Relaxed point defects in AgZn6AlTe2S6 (Pmn21)

Each is one defect in a periodic cell, named by the atoms that it adds and removes. Nearby atoms may have rearranged, and its site needn't be the most stable one. Unless it was free, the lattice is the bulk crystal's, which may come from another functional.

Al in place of one Te atom (Ag4Al5S24Te7Zn24, charge +1), loosely relaxed in r2SCAN:
64
Lattice="-7.9781 0 6.4513 -7.9781 0 -6.4513 0 -13.7703 0" pbc="T T T"
Ag -8.113 -12.725 -6.186
Te -8.009 -8.078 -5.881
S -7.937 -1.433 -5.72
Zn -5.446 -11.032 -3.655
Zn -6.138 -4.642 -3.551
Zn -9.803 -4.573 -3.541
Zn -10.015 -11.154 -3.393
Al -7.836 -1.482 -3.41
Zn -8.034 -7.977 -3.277
Ag -11.926 -1.065 -3.223
Al -8.276 -12.791 -2.921
S -4.03 -12.416 -2.556
S -11.941 -12.321 -2.557
S -5.99 -9.107 -2.639
S -10.054 -9.004 -2.624
Te -11.978 -5.668 -2.637
S -7.979 -5.734 -2.637
Te -3.959 -5.71 -2.633
S -6.031 -2.514 -2.612
S -9.765 -2.411 -2.647
Al -11.995 -12.41 -0.301
Al -4.009 -12.383 -0.256
Zn -13.823 -9.179 -0.332
Zn -10.166 -9.153 -0.301
Zn -5.834 -9.182 -0.288
Zn -2.198 -9.197 -0.336
Zn -7.977 -5.609 -0.29
Zn -9.809 -2.482 -0.311
Zn -6.091 -2.473 -0.273
Zn -14.088 -2.449 -0.31
Zn -1.816 -2.443 -0.281
Zn -11.974 -5.742 -0.031
Zn -3.99 -5.74 -0.021
Ag -8.045 -12.663 0.205
Te -11.944 -1.135 0.44
S -10.172 -11.367 0.548
S -5.879 -11.387 0.535
Te -3.963 -1.126 0.47
S -13.845 -11.394 0.593
S -2.228 -11.327 0.631
Te -7.998 -8.068 0.597
S -12.004 -8.034 0.593
S -4.009 -8.028 0.577
S -13.988 -4.627 0.563
S -9.945 -4.635 0.575
S -6.01 -4.636 0.582
S -1.967 -4.621 0.569
S -7.962 -1.376 0.64
Zn -10.086 -11.38 2.94
Zn -5.86 -11.333 2.935
Zn -11.944 -8.127 2.936
Zn -4.046 -8.109 2.92
Zn -9.783 -4.575 2.911
Zn -6.159 -4.559 2.92
Al -7.964 -1.393 2.939
Zn -7.993 -8.029 3.204
Ag -11.936 -1.152 3.188
Te -7.971 -12.668 3.792
S -10.016 -9.193 3.774
S -5.977 -9.155 3.784
S -7.97 -5.75 3.811
S -9.773 -2.41 3.805
S -6.129 -2.379 3.784
Zn -7.981 -5.607 6.155

Al in place of one Te atom (Ag4Al5S24Te7Zn24, charge +3), relaxed in r2SCAN:
64
Lattice="-7.9781 0 6.4513 -7.9781 0 -6.4513 0 -13.7703 0" pbc="T T T"
Ag -7.963 -12.653 -6.361
Te -7.978 -8.07 -5.9
S -7.982 -1.379 -5.778
Zn -10.387 -11.123 -3.678
Zn -5.411 -11.058 -3.658
Al -7.977 -1.948 -3.651
Zn -9.84 -4.628 -3.557
Zn -6.119 -4.622 -3.548
Zn -7.978 -7.964 -3.324
S -5.979 -9.125 -2.657
S -7.979 -5.725 -2.657
S -9.86 -2.401 -2.658
S -11.92 -12.428 -2.581
S -3.952 -12.425 -2.597
S -9.992 -9.115 -2.641
Te -11.988 -5.699 -2.632
Te -3.969 -5.695 -2.629
S -6.101 -2.395 -2.644
Al -8.736 -11.725 -1.558
Al -12.001 -12.438 -0.301
Al -3.954 -12.425 -0.306
Zn -13.803 -9.162 -0.344
Zn -2.157 -9.155 -0.342
Zn -10.191 -9.061 -0.275
Zn -5.78 -9.12 -0.324
Zn -7.977 -5.612 -0.316
Zn -14.122 -2.487 -0.329
Zn -9.864 -2.511 -0.295
Zn -6.11 -2.501 -0.277
Zn -1.845 -2.489 -0.328
Zn -11.981 -5.726 -0.026
Zn -3.983 -5.739 -0.024
Te -11.981 -1.151 0.411
Te -3.979 -1.151 0.407
Ag -7.678 -12.795 0.539
S -10.116 -11.373 0.461
S -2.129 -11.366 0.548
S -13.786 -11.362 0.579
S -5.729 -11.311 0.557
Te -7.971 -8.083 0.572
S -12.014 -8.011 0.603
S -3.964 -8.024 0.59
S -9.946 -4.658 0.556
S -6.011 -4.654 0.558
S -14.001 -4.628 0.569
S -1.962 -4.633 0.563
S -7.997 -1.46 0.644
Zn -5.815 -11.323 2.945
Zn -11.942 -8.107 2.943
Zn -4.041 -8.105 2.925
Zn -9.784 -4.616 2.886
Zn -6.179 -4.618 2.885
Al -7.979 -1.482 2.937
Zn -10.003 -11.355 3.034
Ag -11.904 -1.153 3.141
Ag -4.062 -1.143 3.134
Zn -7.974 -8.03 3.19
Te -7.911 -12.714 3.724
S -9.997 -9.172 3.764
S -5.953 -9.17 3.777
S -7.98 -5.773 3.798
S -9.806 -2.446 3.782
S -6.148 -2.449 3.781
Zn -7.979 -5.606 6.131

Al in place of one Te atom (Ag4Al5S24Te7Zn24, charge +5), relaxed in r2SCAN:
64
Lattice="-7.9781 0 6.4513 -7.9781 0 -6.4513 0 -13.7703 0" pbc="T T T"
Ag -7.99 -12.654 -6.345
Te -7.972 -8.079 -5.899
S -7.981 -1.375 -5.806
Zn -10.554 -11.184 -3.67
Zn -5.383 -11.169 -3.684
Al -7.983 -1.962 -3.686
Zn -9.823 -4.622 -3.6
Zn -6.137 -4.62 -3.596
Zn -7.981 -7.945 -3.357
S -7.98 -5.76 -2.679
S -9.847 -2.436 -2.665
S -6.119 -2.433 -2.66
S -12 -12.518 -2.62
S -3.972 -12.527 -2.621
Te -11.962 -5.692 -2.613
Te -3.998 -5.692 -2.616
S -6.235 -9.428 -2.457
S -9.662 -9.47 -2.433
Al -7.93 -10.176 -1.081
Al -3.975 -12.514 -0.353
Zn -7.979 -5.541 -0.377
Zn -14.127 -2.468 -0.367
Zn -1.832 -2.465 -0.375
Al -11.993 -12.517 -0.348
Zn -13.839 -9.251 -0.308
Zn -2.107 -9.248 -0.309
Zn -9.806 -2.476 -0.303
Zn -6.159 -2.468 -0.298
Zn -10.366 -9.141 -0.156
Zn -5.549 -9.1 -0.183
Zn -11.98 -5.646 -0.015
Zn -3.977 -5.627 -0.017
Ag -7.988 -12.515 0.163
Te -11.973 -1.199 0.398
Te -3.987 -1.196 0.402
S -10.158 -11.405 0.514
S -5.818 -11.383 0.484
S -14.017 -4.621 0.539
S -1.937 -4.615 0.535
S -13.768 -11.417 0.575
S -2.205 -11.411 0.577
Te -7.965 -8.107 0.627
S -12.084 -7.972 0.611
S -3.846 -7.951 0.627
S -9.919 -4.655 0.558
S -6.041 -4.649 0.559
S -7.984 -1.292 0.578
Zn -11.556 -7.965 2.842
Zn -4.417 -7.961 2.849
Zn -10.049 -11.486 2.946
Zn -5.926 -11.486 2.928
Zn -9.766 -4.615 2.888
Zn -6.194 -4.612 2.889
Al -7.984 -1.46 2.871
Ag -11.922 -1.259 3.112
Ag -4.053 -1.25 3.12
Zn -7.979 -8.12 3.33
S -9.788 -2.46 3.746
Te -7.982 -12.766 3.766
S -9.98 -9.293 3.796
S -5.982 -9.298 3.795
S -7.978 -5.845 3.763
S -6.181 -2.458 3.752
Zn -7.978 -5.601 6.095

Al in place of one Te atom (Ag4Al5S24Te7Zn24, charge -1), relaxed in r2SCAN:
64
Lattice="-7.9781 0 6.4513 -7.9781 0 -6.4513 0 -13.7703 0" pbc="T T T"
Ag -7.973 -12.639 -6.239
Te -7.978 -8.073 -5.879
S -7.98 -1.388 -5.71
Zn -9.799 -4.618 -3.536
Zn -6.16 -4.617 -3.536
Zn -9.983 -11.419 -3.297
Zn -5.967 -11.417 -3.289
Al -7.981 -1.332 -3.347
Zn -7.98 -8.075 -3.249
Ag -11.927 -1.081 -3.222
Ag -4.045 -1.082 -3.219
Al -7.975 -12.638 -2.892
S -10.04 -9.094 -2.662
S -5.916 -9.09 -2.663
Te -3.964 -5.703 -2.652
S -12.048 -12.361 -2.557
S -3.906 -12.361 -2.557
S -7.978 -5.786 -2.645
Te -11.996 -5.704 -2.649
S -9.827 -2.488 -2.643
S -6.136 -2.489 -2.637
Zn -10.157 -9.159 -0.351
Zn -5.798 -9.159 -0.353
Al -12.032 -12.362 -0.304
Al -3.924 -12.362 -0.302
Zn -13.794 -9.22 -0.317
Zn -2.163 -9.22 -0.314
Zn -7.979 -5.61 -0.302
Zn -14.141 -2.414 -0.274
Zn -9.851 -2.445 -0.318
Zn -6.104 -2.445 -0.312
Zn -1.817 -2.415 -0.281
Zn -11.971 -5.74 -0.036
Zn -3.985 -5.739 -0.037
Ag -7.977 -12.625 0.136
S -10.14 -11.368 0.497
S -5.815 -11.366 0.499
Te -11.974 -1.117 0.465
Te -3.977 -1.115 0.462
S -13.775 -11.334 0.645
S -2.176 -11.337 0.642
Te -7.977 -8.071 0.578
S -11.972 -8.015 0.577
S -3.983 -8.014 0.578
S -13.986 -4.616 0.565
S -9.945 -4.617 0.572
S -6.011 -4.62 0.571
S -1.968 -4.616 0.565
S -7.978 -1.365 0.632
Zn -10.09 -11.333 2.881
Zn -5.866 -11.335 2.883
Zn -11.94 -8.165 2.925
Zn -4.015 -8.164 2.926
Zn -9.797 -4.555 2.917
Zn -6.16 -4.556 2.916
Al -7.978 -1.365 2.931
Zn -7.978 -8.026 3.197
Te -7.979 -12.638 3.745
S -9.978 -9.162 3.779
S -5.977 -9.162 3.777
S -7.978 -5.74 3.81
S -9.799 -2.382 3.786
S -6.16 -2.385 3.794
Zn -7.978 -5.611 6.165

Al in place of one Te atom (Ag4Al5S24Te7Zn24, charge -3), loosely relaxed in r2SCAN:
64
Lattice="-7.9781 0 6.4513 -7.9781 0 -6.4513 0 -13.7703 0" pbc="T T T"
Te -7.979 -8.084 -5.908
S -7.981 -1.543 -5.793
Ag -7.98 -12.696 -5.089
Zn -9.866 -11.49 -3.471
Zn -6.089 -11.492 -3.478
Zn -9.797 -4.558 -3.548
Zn -6.16 -4.559 -3.545
Al -7.978 -1.174 -3.426
Zn -7.978 -8.095 -3.263
Ag -11.893 -1.063 -3.236
Ag -4.072 -1.059 -3.237
S -10.033 -9.117 -2.683
S -5.923 -9.117 -2.686
S -7.979 -5.779 -2.69
Te -11.983 -5.703 -2.686
Te -3.973 -5.704 -2.686
S -9.79 -2.445 -2.662
S -6.167 -2.445 -2.66
S -11.958 -12.346 -2.585
S -3.994 -12.342 -2.585
Al -7.975 -12.635 -2.518
Zn -13.754 -9.206 -0.364
Zn -10.138 -9.236 -0.356
Zn -5.818 -9.234 -0.36
Zn -2.203 -9.209 -0.363
Al -11.926 -12.319 -0.331
Al -4.026 -12.317 -0.332
Zn -7.977 -5.591 -0.35
Zn -14.111 -2.434 -0.318
Zn -9.822 -2.394 -0.331
Zn -6.134 -2.386 -0.33
Zn -1.849 -2.437 -0.321
Ag -7.979 -12.72 -0.097
Zn -11.955 -5.735 -0.074
Zn -4.008 -5.735 -0.072
Te -11.966 -1.099 0.442
Te -3.987 -1.097 0.442
S -13.719 -11.312 0.488
S -2.234 -11.314 0.491
S -11.943 -7.995 0.54
Te -7.979 -8.044 0.537
S -4.011 -7.996 0.539
S -9.942 -4.607 0.539
S -6.014 -4.601 0.541
S -1.992 -4.637 0.548
S -10.116 -11.353 0.632
S -5.837 -11.351 0.627
S -13.966 -4.633 0.551
S -7.98 -1.436 0.747
Zn -11.968 -8.177 2.888
Zn -3.988 -8.177 2.886
Zn -9.798 -4.546 2.887
Zn -6.159 -4.546 2.889
Zn -10.069 -11.388 2.988
Zn -5.882 -11.39 2.984
Al -7.979 -1.337 3.003
Zn -7.978 -8.027 3.145
S -9.981 -9.131 3.75
S -5.972 -9.132 3.748
S -7.979 -5.736 3.788
S -9.829 -2.396 3.773
S -6.13 -2.396 3.776
Te -7.976 -12.658 3.939
Zn -7.977 -5.614 6.16

Al in place of one Te atom (Ag4Al5S24Te7Zn24, charge +2, atomic moments summing to 0.4 μB), relaxed in r2SCAN:
64
Lattice="-7.9781 0 6.4513 -7.9781 0 -6.4513 0 -13.7703 0" pbc="T T T"
Ag -8.046 -12.677 -6.304
Te -7.971 -8.062 -5.9
S -7.954 -1.376 -5.721
Zn -5.395 -11.022 -3.658
Zn -9.8 -4.625 -3.56
Zn -6.14 -4.613 -3.552
Zn -10.273 -11.13 -3.519
Al -7.944 -1.571 -3.472
Zn -7.982 -7.972 -3.32
S -10.002 -9.059 -2.651
S -11.957 -12.398 -2.552
S -3.985 -12.413 -2.558
S -5.965 -9.1 -2.649
Te -11.973 -5.685 -2.63
S -7.967 -5.736 -2.64
Te -3.963 -5.684 -2.633
S -9.821 -2.442 -2.626
S -6.082 -2.434 -2.631
Al -8.554 -12.891 -2.392
Al -11.998 -12.408 -0.27
Al -3.989 -12.397 -0.264
Zn -13.792 -9.163 -0.338
Zn -5.809 -9.157 -0.304
Zn -2.16 -9.156 -0.318
Zn -10.138 -9.136 -0.315
Zn -7.966 -5.61 -0.294
Zn -9.841 -2.501 -0.273
Zn -6.09 -2.471 -0.282
Zn -14.094 -2.443 -0.291
Zn -1.818 -2.442 -0.288
Zn -11.97 -5.739 -0.02
Zn -3.984 -5.734 -0.022
Ag -8.063 -12.676 0.214
Te -3.964 -1.125 0.45
S -10.163 -11.352 0.546
S -5.859 -11.383 0.506
Te -11.953 -1.129 0.451
S -13.821 -11.368 0.595
S -2.185 -11.338 0.628
Te -7.971 -8.069 0.593
S -11.971 -8.03 0.585
S -3.984 -8.023 0.584
S -13.986 -4.613 0.566
S -9.936 -4.648 0.579
S -6.005 -4.624 0.581
S -1.955 -4.617 0.561
S -7.97 -1.382 0.629
Zn -5.866 -11.332 2.891
Zn -11.923 -8.104 2.93
Zn -4.036 -8.111 2.923
Zn -9.77 -4.578 2.914
Zn -6.153 -4.563 2.919
Al -7.96 -1.4 2.939
Zn -10.07 -11.341 2.956
Zn -7.975 -8.029 3.203
Ag -11.917 -1.15 3.189
Ag -3.976 -1.13 3.194
Te -7.958 -12.67 3.741
S -9.997 -9.17 3.79
S -5.952 -9.179 3.777
S -7.96 -5.754 3.805
S -9.768 -2.403 3.802
S -6.14 -2.386 3.8
Zn -7.968 -5.599 6.141

Al in place of one Te atom (Ag4Al5S24Te7Zn24, charge +4, atomic moments summing to 0.5 μB), loosely relaxed in r2SCAN:
64
Lattice="-7.9781 0 6.4513 -7.9781 0 -6.4513 0 -13.7703 0" pbc="T T T"
Ag -7.982 -12.693 -6.364
Te -7.975 -8.086 -5.912
S -7.981 -1.411 -5.791
Zn -10.551 -11.14 -3.655
Zn -5.399 -11.141 -3.659
Al -7.979 -1.968 -3.664
Zn -9.844 -4.618 -3.585
Zn -6.111 -4.615 -3.58
Zn -7.977 -7.882 -3.39
S -7.977 -5.715 -2.674
S -9.855 -2.427 -2.66
S -11.957 -12.488 -2.552
S -3.993 -12.488 -2.554
Te -11.975 -5.708 -2.617
Te -3.981 -5.703 -2.614
S -6.108 -2.424 -2.648
S -9.797 -9.289 -2.523
S -6.15 -9.289 -2.526
Al -7.975 -10.319 -1.394
Zn -7.977 -5.6 -0.352
Zn -14.117 -2.48 -0.362
Zn -1.842 -2.485 -0.369
Al -11.994 -12.489 -0.275
Al -3.959 -12.488 -0.277
Zn -13.823 -9.238 -0.309
Zn -2.126 -9.238 -0.308
Zn -9.798 -2.479 -0.292
Zn -6.162 -2.466 -0.277
Zn -10.336 -9.199 -0.155
Zn -5.621 -9.196 -0.157
Ag -7.978 -12.55 -0.061
Zn -11.971 -5.668 -0.017
Zn -3.987 -5.667 -0.017
Te -11.974 -1.199 0.413
Te -3.979 -1.199 0.415
Te -7.979 -8.174 0.536
S -14.011 -4.634 0.545
S -1.945 -4.637 0.542
S -13.804 -11.408 0.598
S -10.19 -11.413 0.592
S -5.763 -11.411 0.586
S -2.151 -11.405 0.601
S -12.06 -7.987 0.618
S -3.893 -7.987 0.612
S -9.916 -4.659 0.554
S -6.039 -4.653 0.555
S -7.985 -1.285 0.583
Zn -11.69 -8.023 2.894
Zn -4.286 -8.023 2.879
Zn -9.765 -4.623 2.883
Zn -6.191 -4.624 2.885
Al -7.98 -1.444 2.876
Zn -10.064 -11.461 2.979
Zn -5.88 -11.463 2.972
Ag -11.915 -1.198 3.138
Ag -4.057 -1.196 3.139
Zn -7.978 -8.116 3.221
S -9.788 -2.461 3.743
S -6.175 -2.463 3.749
Te -7.972 -12.739 3.764
S -9.985 -9.26 3.8
S -5.973 -9.264 3.798
S -7.978 -5.847 3.76
Zn -7.977 -5.619 6.096

Al in place of one Te atom (Ag4Al5S24Te7Zn24, charge -2, atomic moments summing to 0.5 μB), relaxed in r2SCAN:
64
Lattice="-7.9781 0 6.4513 -7.9781 0 -6.4513 0 -13.7703 0" pbc="T T T"
Te -7.983 -8.077 -5.912
S -7.974 -1.456 -5.727
Ag -8.034 -12.607 -5.194
Zn -9.881 -11.479 -3.598
Zn -9.803 -4.603 -3.556
Zn -6.156 -4.572 -3.546
Zn -6.055 -11.363 -3.361
Al -8.037 -1.274 -3.364
Zn -7.984 -8.065 -3.281
Ag -11.938 -1.059 -3.229
Ag -4.064 -1.08 -3.22
S -9.993 -9.171 -2.698
S -5.918 -9.069 -2.676
S -7.976 -5.772 -2.676
Te -11.982 -5.729 -2.682
Te -3.972 -5.7 -2.687
Al -7.94 -12.67 -2.6
S -11.924 -12.337 -2.573
S -3.985 -12.341 -2.621
S -9.851 -2.488 -2.639
S -6.176 -2.456 -2.644
Al -4.033 -12.329 -0.369
Zn -10.138 -9.228 -0.366
Zn -2.203 -9.156 -0.396
Al -11.947 -12.343 -0.309
Zn -13.786 -9.23 -0.344
Zn -5.803 -9.208 -0.347
Zn -7.975 -5.593 -0.334
Zn -14.126 -2.426 -0.289
Zn -9.844 -2.43 -0.3
Zn -6.142 -2.419 -0.311
Zn -1.839 -2.398 -0.284
Ag -7.936 -12.701 -0.108
Zn -11.962 -5.738 -0.075
Zn -3.997 -5.729 -0.078
S -2.259 -11.28 0.435
Te -4.006 -1.086 0.447
Te -7.977 -8.051 0.535
S -11.956 -8.017 0.529
S -1.981 -4.615 0.544
Te -11.974 -1.108 0.459
S -10.09 -11.382 0.572
S -5.833 -11.35 0.596
S -13.736 -11.339 0.576
S -4.001 -7.989 0.556
S -13.976 -4.629 0.553
S -9.945 -4.624 0.559
S -6.008 -4.613 0.557
S -7.992 -1.413 0.719
Zn -11.945 -8.167 2.873
Zn -3.969 -8.205 2.906
Zn -6.155 -4.551 2.907
Zn -9.796 -4.545 2.907
Zn -10.036 -11.391 2.957
Zn -5.866 -11.401 2.962
Al -7.978 -1.336 2.99
Zn -7.96 -8.032 3.147
S -9.974 -9.137 3.723
S -5.961 -9.161 3.758
S -7.975 -5.743 3.79
S -9.813 -2.387 3.799
S -6.146 -2.395 3.797
Te -7.957 -12.665 3.921
Zn -7.978 -5.61 6.152

Al in place of one Ag atom (Ag3Al5S24Te8Zn24, charge +2), loosely relaxed in r2SCAN:
64
Lattice="-7.9781 0 6.4513 -7.9781 0 -6.4513 0 -13.7703 0" pbc="T T T"
Al -7.979 -12.652 -6.438
Te -7.977 -8.047 -5.822
S -7.978 -1.126 -5.788
Zn -9.777 -4.559 -3.504
Zn -6.182 -4.559 -3.5
Zn -10.072 -11.333 -3.402
Zn -5.882 -11.333 -3.404
Al -7.977 -1.32 -3.42
Zn -7.978 -8.033 -3.211
Ag -11.962 -1.111 -3.196
Ag -4.001 -1.112 -3.2
Te -7.976 -12.632 -2.613
S -10.009 -9.152 -2.635
S -5.946 -9.153 -2.637
S -7.979 -5.755 -2.617
Te -11.957 -5.678 -2.619
Te -4 -5.678 -2.619
S -9.789 -2.372 -2.632
S -6.168 -2.371 -2.626
S -11.958 -12.388 -2.529
S -3.996 -12.389 -2.53
Al -12.001 -12.444 -0.264
Al -3.954 -12.445 -0.265
Zn -10.161 -9.178 -0.286
Zn -5.793 -9.18 -0.288
Zn -13.819 -9.144 -0.311
Zn -2.136 -9.143 -0.309
Zn -7.978 -5.605 -0.274
Zn -14.069 -2.426 -0.286
Zn -9.801 -2.438 -0.263
Zn -6.154 -2.436 -0.255
Zn -1.888 -2.428 -0.292
Zn -11.976 -5.718 -0.008
Zn -3.981 -5.718 -0.008
Ag -7.984 -12.592 0.149
Te -11.952 -1.137 0.509
Te -3.999 -1.138 0.512
S -13.99 -11.497 0.579
S -1.966 -11.496 0.581
S -10.242 -11.361 0.646
S -5.716 -11.363 0.64
Te -7.977 -8.081 0.598
S -11.994 -8.034 0.605
S -3.961 -8.035 0.606
S -14.021 -4.57 0.606
S -9.942 -4.611 0.588
S -6.014 -4.61 0.591
S -1.936 -4.571 0.602
S -7.979 -1.333 0.733
Zn -9.799 -4.599 2.924
Zn -6.159 -4.598 2.927
Zn -10.173 -11.274 2.987
Zn -5.777 -11.275 2.979
Zn -11.973 -8.122 2.958
Zn -3.984 -8.121 2.959
Al -7.979 -1.466 2.989
Zn -7.978 -8.011 3.205
Te -7.975 -12.657 3.792
S -9.999 -9.129 3.822
S -5.956 -9.132 3.82
S -7.978 -5.749 3.832
S -9.818 -2.409 3.827
S -6.14 -2.408 3.832
Zn -7.978 -5.589 6.172

Al in place of one Ag atom (Ag3Al5S24Te8Zn24, charge +1, atomic moments summing to 0.5 μB), loosely relaxed in r2SCAN:
64
Lattice="-7.9781 0 6.4513 -7.9781 0 -6.4513 0 -13.7703 0" pbc="T T T"
Al -7.977 -12.651 -6.165
Te -7.979 -8.07 -5.835
S -7.98 -1.37 -5.775
Zn -10.141 -11.285 -3.489
Zn -5.815 -11.281 -3.493
Zn -9.792 -4.562 -3.511
Zn -6.164 -4.562 -3.508
Al -7.978 -1.414 -3.464
Zn -7.978 -8.029 -3.228
Ag -11.958 -1.095 -3.21
Ag -4.006 -1.094 -3.21
Te -7.976 -12.627 -2.839
S -10.007 -9.137 -2.624
S -5.948 -9.135 -2.625
Te -11.968 -5.684 -2.617
S -7.978 -5.746 -2.619
Te -3.989 -5.683 -2.618
S -9.802 -2.392 -2.606
S -6.155 -2.392 -2.602
S -11.951 -12.373 -2.522
S -4.007 -12.371 -2.523
Al -11.914 -12.384 -0.252
Al -4.041 -12.383 -0.252
Zn -10.136 -9.205 -0.273
Zn -5.817 -9.207 -0.275
Zn -13.786 -9.14 -0.311
Zn -2.169 -9.144 -0.31
Zn -7.978 -5.603 -0.269
Zn -14.078 -2.458 -0.281
Zn -1.88 -2.459 -0.286
Zn -9.803 -2.431 -0.234
Zn -6.154 -2.43 -0.23
Ag -7.98 -12.65 -0.066
Zn -11.969 -5.736 -0.006
Zn -3.987 -5.736 -0.007
Te -11.964 -1.116 0.49
Te -3.99 -1.116 0.49
S -13.779 -11.359 0.566
S -5.846 -11.377 0.649
S -2.174 -11.362 0.569
Te -7.976 -8.064 0.607
S -11.959 -8.024 0.606
S -3.994 -8.024 0.605
S -13.991 -4.61 0.6
S -9.945 -4.613 0.589
S -6.01 -4.612 0.591
S -1.964 -4.61 0.598
S -10.11 -11.377 0.651
S -7.979 -1.329 0.75
Zn -9.795 -4.568 2.925
Zn -6.161 -4.567 2.927
Zn -10.11 -11.323 3.02
Zn -5.847 -11.324 3.019
Zn -11.964 -8.134 2.955
Zn -3.99 -8.135 2.955
Al -7.978 -1.398 3.024
Zn -7.978 -8.008 3.212
S -9.995 -9.137 3.814
S -5.959 -9.137 3.813
S -7.978 -5.734 3.836
S -9.818 -2.397 3.826
S -6.139 -2.397 3.831
Te -7.978 -12.649 3.949
Zn -7.977 -5.602 6.185

Al in place of one Zn atom (Ag4Al5S24Te8Zn23, charge +1), loosely relaxed in r2SCAN:
64
Lattice="-7.9781 0 6.4513 -7.9781 0 -6.4513 0 -13.7703 0" pbc="T T T"
Te -7.977 -8.081 -5.866
S -8.001 -1.398 -5.772
Zn -10.101 -11.336 -3.5
Zn -5.822 -11.339 -3.523
Al -6.16 -4.582 -3.511
Zn -9.832 -4.546 -3.538
Al -8.013 -1.382 -3.51
Zn -7.963 -8.088 -3.274
Te -7.955 -12.657 -2.749
S -9.991 -9.145 -2.651
S -7.935 -5.725 -2.673
S -6.17 -2.471 -2.67
S -5.949 -9.16 -2.649
Te -11.97 -5.697 -2.614
Te -4.002 -5.689 -2.645
S -9.818 -2.399 -2.639
S -11.956 -12.371 -2.54
S -3.985 -12.377 -2.538
Al -11.965 -12.368 -0.269
Al -3.99 -12.366 -0.266
Zn -13.789 -9.212 -0.31
Zn -10.139 -9.21 -0.308
Zn -5.811 -9.206 -0.302
Zn -2.169 -9.21 -0.306
Zn -7.971 -5.604 -0.264
Zn -14.115 -2.396 -0.273
Zn -9.839 -2.433 -0.277
Zn -1.87 -2.437 -0.292
Zn -6.127 -2.44 -0.245
Ag -7.982 -12.673 0.009
Ag -0.008 -12.666 -0.005
Zn -11.938 -5.768 -0.011
Zn -4.002 -5.744 0.003
Te -11.97 -1.118 0.481
Te -3.998 -1.121 0.459
S -13.798 -11.372 0.58
S -10.139 -11.368 0.592
S -5.818 -11.367 0.585
S -2.162 -11.368 0.595
Te -7.98 -8.057 0.583
S -11.966 -8.032 0.59
S -3.987 -8.02 0.588
S -9.943 -4.62 0.573
S -6.008 -4.62 0.584
S -1.986 -4.616 0.575
S -14.001 -4.618 0.657
S -7.983 -1.403 0.686
Zn -10.111 -11.333 2.949
Zn -5.828 -11.333 2.942
Zn -11.972 -8.198 2.923
Zn -3.992 -8.166 2.944
Zn -9.768 -4.551 2.906
Zn -6.165 -4.562 2.935
Al -7.976 -1.384 2.965
Zn -7.975 -8.035 3.204
Ag -11.956 -1.086 3.228
Ag -4.006 -1.083 3.217
Te -7.968 -12.642 3.696
S -5.957 -9.152 3.802
S -10.003 -9.143 3.802
S -7.983 -5.747 3.832
S -9.808 -2.405 3.806
S -6.153 -2.404 3.829
Zn -8.023 -5.634 6.176
